Relaxed surfaces of Gd3AlO (Pm-3m)

Miller indices refer to the conventional cell with roughly a = 4.8 Å. A slab's termination, or an adsorbate's site, needn't be the most stable one. Unless it was free, the lattice is the bulk crystal's, which may come from another functional.

A (111) slab with CO added as an adsorbate (8 Al, 1 C, 24 Gd and 9 O atoms, net moment 1.4 μB), relaxed in r2SCAN with the first 21 atoms held:
42
Lattice="6.791 0 0 0.1172 11.694 0 0 0 26.3893" pbc="T T F"
O 6.867 11.662 6.809
Gd 1.645 0.95 7.724
Gd 5.042 0.969 7.679
Gd 3.392 3.907 7.737
Gd 1.705 6.755 7.715
Gd 6.837 9.671 7.668
Gd 5.091 6.784 7.803
Al 6.788 3.911 7.996
Al 3.467 9.694 8.006
O 3.362 1.921 9.163
O 6.831 7.77 9.185
Gd 5.061 2.898 10.544
Al 3.392 5.812 10.496
Gd 1.748 8.737 10.529
Gd 1.669 2.891 10.563
Gd 6.796 5.828 10.586
Gd 5.152 8.751 10.577
Gd 3.468 11.665 10.551
Al 6.852 11.661 10.569
O 6.762 3.856 11.949
O 3.424 9.709 11.94
Al 3.274 1.862 13.331
Gd 6.766 1.866 13.303
Gd 4.857 4.627 13.276
Gd 3.483 7.714 13.316
Al 6.813 7.822 13.27
Gd 1.752 10.672 13.327
Gd 5.152 10.702 13.258
Gd 1.438 4.977 13.731
O 6.821 11.609 14.708
O 3.472 5.888 14.82
Al 3.516 9.846 15.806
Al 6.516 3.529 15.881
Gd 5.625 6.348 15.94
Gd 6.578 9.576 15.987
Gd 4.933 0.9 16.148
C 0.933 5.102 16.229
Gd 1.553 0.741 16.27
Gd 3.114 3.889 16.381
Gd 2.194 7.148 16.512
O 3.201 1.825 17.085
O 1.738 5.245 17.458

A (111) slab (8 Al, 24 Gd and 8 O atoms), relaxed in r2SCAN with the first 21 atoms held:
40
Lattice="6.791 0 0 0.1172 11.694 0 0 0 26.3893" pbc="T T F"
O 6.867 11.662 6.809
Gd 1.645 0.95 7.724
Gd 5.042 0.969 7.679
Gd 3.392 3.907 7.737
Gd 1.705 6.755 7.715
Gd 6.837 9.671 7.668
Gd 5.091 6.784 7.803
Al 6.788 3.911 7.996
Al 3.467 9.694 8.006
O 3.362 1.921 9.163
O 6.831 7.77 9.185
Gd 5.061 2.898 10.544
Al 3.392 5.812 10.496
Gd 1.748 8.737 10.529
Gd 1.669 2.891 10.563
Gd 6.796 5.828 10.586
Gd 5.152 8.751 10.577
Gd 3.468 11.665 10.551
Al 6.852 11.661 10.569
O 6.762 3.856 11.949
O 3.424 9.709 11.94
Al 3.338 1.905 13.321
Gd 6.723 1.903 13.338
Gd 5.036 4.815 13.314
Gd 3.395 7.74 13.303
Gd 1.73 10.677 13.329
Gd 5.129 10.669 13.346
Gd 1.647 4.834 13.364
Al 6.798 7.754 13.396
O 3.359 5.799 14.706
O 6.83 11.646 14.726
Al 6.723 3.873 15.886
Al 3.402 9.66 15.894
Gd 5.103 6.779 16.086
Gd 1.64 0.921 16.167
Gd 5.034 0.909 16.211
Gd 3.35 3.897 16.222
Gd 1.7 6.818 16.178
Gd 6.795 9.661 16.153
O 3.324 1.905 17.08
